Relaxed surfaces of Na2CrO4 (Cmcm)

Miller indices refer to the conventional cell with roughly a = 5.8 Å, b = 9.2 Å, c = 7.1 Å. A slab's termination, or an adsorbate's site, needn't be the most stable one. Unless it was free, the lattice is the bulk crystal's, which may come from another functional.

A (010) slab with H2O added as an adsorbate (4 Cr, 2 H, 8 Na and 17 O atoms), relaxed in r2SCAN+U with the first 10 atoms held:
31
Lattice="5.8412 0 0 0 7.0835 0 0 0 23.9642" pbc="T T F"
O 0.008 0.429 6.281
O 0.002 3.113 6.281
Na 5.838 5.313 6.647
Cr 0.005 1.771 7.195
O 1.335 1.774 8.193
O 4.516 1.769 8.195
Na 2.928 0.109 8.529
Na 2.931 3.435 8.535
O 1.368 5.314 8.716
O 4.505 5.315 8.684
Cr 0.002 5.326 9.661
Na 0.002 1.8 10.157
O 0.012 4.027 10.645
O 0.017 6.652 10.607
O 2.952 0.437 10.831
O 2.94 3.087 10.822
Na 2.681 5.302 11.313
Cr 2.841 1.764 11.768
O 1.391 1.763 12.574
O 4.073 1.777 12.867
Na 5.649 7.027 12.922
Na 5.663 3.608 12.995
O 4.09 5.337 13.268
O 1.437 5.37 13.363
Cr 2.801 5.396 14.3
Na 2.456 1.852 14.752
O 2.843 6.761 15.17
O 0.299 3.069 15.3
O 2.806 4.075 15.285
H 1.028 3.687 15.513
H 5.388 3.337 15.838

A (010) slab with H2O added as an adsorbate (4 Cr, 2 H, 8 Na and 17 O atoms), relaxed in r2SCAN+U with the first 10 atoms held:
31
Lattice="5.8412 0 0 0 7.0835 0 0 0 23.9642" pbc="T T F"
O 0.008 0.429 6.281
O 0.002 3.113 6.281
Na 5.838 5.313 6.647
Cr 0.005 1.771 7.195
O 1.335 1.774 8.193
O 4.516 1.769 8.195
Na 2.928 0.109 8.529
Na 2.931 3.435 8.535
O 1.368 5.314 8.716
O 4.505 5.315 8.684
Cr 0.002 5.297 9.66
Na 0.002 1.732 10.159
O 0.016 3.967 10.598
O 0.016 6.59 10.652
O 2.936 0.473 10.816
O 2.961 3.123 10.844
Na 2.663 5.343 11.321
Cr 2.835 1.79 11.771
O 1.378 1.791 12.565
O 4.057 1.765 12.879
Na 5.632 3.608 12.914
Na 5.654 7.02 13.002
O 4.08 5.299 13.265
O 1.427 5.264 13.371
Cr 2.794 5.24 14.304
Na 2.413 1.699 14.763
O 2.84 3.874 15.171
O 0.28 0.471 15.31
O 2.804 6.558 15.288
H 0.991 6.923 15.54
H 5.341 0.195 15.805

A (010) slab with H2O added as an adsorbate (4 Cr, 2 H, 8 Na and 17 O atoms), relaxed in r2SCAN+U with the first 10 atoms held:
31
Lattice="5.8412 0 0 0 7.0835 0 0 0 23.9642" pbc="T T F"
O 0.008 0.429 6.281
O 0.002 3.113 6.281
Na 5.838 5.313 6.647
Cr 0.005 1.771 7.195
O 1.335 1.774 8.193
O 4.516 1.769 8.195
Na 2.928 0.109 8.529
Na 2.931 3.435 8.535
O 1.368 5.314 8.716
O 4.505 5.315 8.684
Cr 0.005 5.303 9.662
Na 0.004 1.747 10.156
O 5.834 3.977 10.608
O 5.836 6.605 10.641
O 2.916 0.466 10.817
O 2.926 3.112 10.828
Na 2.918 5.332 11.304
Cr 2.916 1.786 11.772
O 1.562 1.782 12.723
O 4.257 1.775 12.739
Na 5.825 3.607 12.936
Na 5.834 7.021 12.996
O 1.589 5.271 13.298
O 4.242 5.294 13.312
Cr 2.911 5.246 14.292
Na 2.881 1.689 14.778
O 2.919 3.886 15.169
O 2.883 6.565 15.277
O 0.109 0.278 15.352
H 0.919 6.88 15.595
H 5.212 6.863 15.727

A (010) slab with NH3 added as an adsorbate (4 Cr, 3 H, 1 N, 8 Na and 16 O atoms), relaxed in r2SCAN+U with the first 10 atoms held:
32
Lattice="5.8412 0 0 0 7.0835 0 0 0 23.9642" pbc="T T F"
O 0.008 0.429 6.281
O 0.002 3.113 6.281
Na 5.838 5.313 6.647
Cr 0.005 1.771 7.195
O 1.335 1.774 8.193
O 4.516 1.769 8.195
Na 2.928 0.109 8.529
Na 2.931 3.435 8.535
O 1.368 5.314 8.716
O 4.505 5.315 8.684
Cr 0.005 5.286 9.663
Na 0.006 1.705 10.158
O 5.835 3.943 10.583
O 5.837 6.568 10.672
O 2.912 0.481 10.79
O 2.923 3.133 10.831
Na 2.901 5.356 11.331
Cr 2.911 1.794 11.754
O 1.556 1.776 12.704
O 4.252 1.767 12.723
Na 5.823 3.605 12.91
Na 5.826 7.034 13.069
O 1.578 5.276 13.346
O 4.236 5.273 13.338
Cr 2.91 5.198 14.326
Na 2.884 1.598 14.717
O 2.91 3.805 15.16
O 2.916 6.485 15.342
N 5.838 0.329 15.575
H 5.009 6.846 15.746
H 0.809 6.825 15.758
H 0 1.039 16.298

A (010) slab with NH3 added as an adsorbate (4 Cr, 3 H, 1 N, 8 Na and 16 O atoms), relaxed in r2SCAN+U with the first 10 atoms held:
32
Lattice="5.8412 0 0 0 7.0835 0 0 0 23.9642" pbc="T T F"
O 0.008 0.429 6.281
O 0.002 3.113 6.281
Na 5.838 5.313 6.647
Cr 0.005 1.771 7.195
O 1.335 1.774 8.193
O 4.516 1.769 8.195
Na 2.928 0.109 8.529
Na 2.931 3.435 8.535
O 1.368 5.314 8.716
O 4.505 5.315 8.684
Cr 0.008 5.292 9.661
Na 0.01 1.72 10.159
O 5.814 3.956 10.591
O 5.815 6.578 10.663
O 2.901 0.478 10.8
O 2.884 3.132 10.841
Na 3.167 5.353 11.338
Cr 3 1.793 11.758
O 4.451 1.783 12.564
O 1.77 1.759 12.857
Na 0.171 3.61 12.909
Na 0.173 7.035 13.032
O 1.75 5.254 13.288
O 4.408 5.317 13.396
Cr 3.041 5.205 14.326
Na 3.395 1.587 14.715
O 3.057 3.806 15.15
O 2.95 6.491 15.339
N 5.82 0.403 15.573
H 0.878 7.001 15.581
H 5.119 6.806 15.857
H 0.046 1.073 16.333

A (010) slab (4 Cr, 8 Na and 16 O atoms), relaxed in r2SCAN+U with the first 10 atoms held:
28
Lattice="5.8412 0 0 0 7.0835 0 0 0 23.9642" pbc="T T F"
O 0.008 0.429 6.281
O 0.002 3.113 6.281
Na 5.838 5.313 6.647
Cr 0.005 1.771 7.195
O 1.335 1.774 8.193
O 4.516 1.769 8.195
Na 2.928 0.109 8.529
Na 2.931 3.435 8.535
O 1.368 5.314 8.716
O 4.505 5.315 8.684
Cr 0.005 5.313 9.66
Na 0.009 1.77 10.156
O 5.834 3.995 10.616
O 5.835 6.629 10.619
O 2.917 0.458 10.846
O 2.917 3.091 10.85
Na 2.927 5.317 11.308
Cr 2.919 1.773 11.805
O 1.567 1.772 12.765
O 4.271 1.772 12.764
Na 0 3.65 12.936
Na 0 6.978 12.939
O 1.592 5.314 13.266
O 4.252 5.313 13.273
Cr 2.919 5.314 14.268
Na 2.919 1.772 14.815
O 2.916 3.972 15.182
O 2.917 6.655 15.182
